Relaxed surfaces of Ti19Sc2Al39 (Pmmm)

Miller indices refer to the conventional cell with roughly a = 4.0 Å, b = 4.0 Å, c = 60.9 Å. A slab's termination, or an adsorbate's site, needn't be the most stable one. Unless it was free, the lattice is the bulk crystal's, which may come from another functional.

A (001) slab (39 Al, 2 Sc and 19 Ti atoms, net moment 2.6 μB), relaxed in r2SCAN with the first 50 atoms held:
60
Lattice="3.9691 0 0 0 3.9689 0 0 0 73.7527" pbc="T T F"
Al 0 0 13.476
Al 1.985 1.984 13.477
Ti 0 1.984 15.356
Al 1.985 0 15.555
Al 0 0 17.419
Ti 1.985 1.984 17.62
Al 1.985 0 19.499
Al 0 1.984 19.497
Ti 1.985 1.984 21.378
Al 0 0 21.578
Al 0 1.984 23.44
Ti 1.985 0 23.642
Al 0 0 25.52
Al 1.985 1.984 25.519
Ti 1.985 0 27.397
Al 0 1.984 27.594
Al 1.985 1.984 29.46
Ti 0 0 29.657
Al 1.985 0 31.533
Al 0 1.984 31.533
Ti 0 0 33.512
Al 1.985 1.984 33.512
Al 1.985 0 35.491
Al 0 1.984 35.491
Ti 0 0 37.367
Al 1.985 1.984 37.564
Al 0 1.984 39.43
Ti 1.985 0 39.627
Al 0 0 41.505
Al 1.985 1.984 41.505
Ti 1.985 0 43.383
Al 0 1.984 43.585
Al 0 0 45.447
Ti 1.985 1.984 45.646
Al 1.985 0 47.525
Al 0 1.984 47.527
Ti 1.985 1.984 49.405
Al 0 0 49.606
Al 1.985 0 51.469
Ti 0 1.984 51.668
Al 0 0 53.549
Al 1.985 1.984 53.547
Ti 0 1.984 55.43
Al 1.985 0 55.632
Al 1.985 1.984 57.494
Ti 0 0 57.69
Al 1.985 0 59.574
Al 0 1.984 59.574
Sc 0 0 61.597
Al 1.985 1.984 61.804
Al 1.985 0 7.41
Al 0 1.984 7.416
Ti 0 0 9.349
Al 1.985 1.984 9.492
Al 1.985 0 11.383
Ti 0 1.984 11.598
Ti 1.985 0 63.982
Ti 0 1.984 63.983
Al 1.985 1.984 65.954
Sc 0 0 66.484

A (001) slab (39 Al, 2 Sc and 19 Ti atoms, net moment 3.1 μB), relaxed in r2SCAN with the first 51 atoms held:
60
Lattice="3.9691 0 0 0 3.9689 0 0 0 73.6292" pbc="T T F"
Al 1.985 1.984 11.76
Al 1.985 0 13.622
Ti 0 1.984 13.824
Al 0 0 15.705
Al 1.985 1.984 15.707
Ti 0 1.984 17.585
Al 1.985 0 17.785
Al 0 0 19.648
Ti 1.985 1.984 19.849
Al 1.985 0 21.729
Al 0 1.984 21.727
Ti 1.985 1.984 23.608
Al 0 0 23.807
Al 0 1.984 25.669
Ti 1.985 0 25.871
Al 0 0 27.749
Al 1.985 1.984 27.749
Ti 1.985 0 29.627
Al 0 1.984 29.823
Al 1.985 1.984 31.69
Ti 0 0 31.886
Al 1.985 0 33.763
Al 0 1.984 33.763
Ti 0 0 35.742
Al 1.985 1.984 35.742
Al 1.985 0 37.721
Al 0 1.984 37.72
Ti 0 0 39.597
Al 1.985 1.984 39.793
Al 0 1.984 41.66
Ti 1.985 0 41.857
Al 0 0 43.734
Al 1.985 1.984 43.735
Ti 1.985 0 45.612
Al 0 1.984 45.814
Al 0 0 47.676
Ti 1.985 1.984 47.876
Al 1.985 0 49.755
Al 0 1.984 49.757
Ti 1.985 1.984 51.634
Al 0 0 51.835
Al 1.985 0 53.699
Ti 0 1.984 53.898
Al 0 0 55.778
Al 1.985 1.984 55.777
Ti 0 1.984 57.659
Al 1.985 0 57.861
Al 1.985 1.984 59.724
Ti 0 0 59.919
Al 1.985 0 61.803
Al 0 1.984 61.804
Sc 0 0 7.566
Al 1.985 1.984 7.677
Al 1.985 0 9.655
Al 0 1.984 9.656
Ti 0 0 11.566
Sc 0 0 63.842
Al 1.985 1.984 64.086
Ti 1.985 0 66.135
Ti 0 1.984 66.136
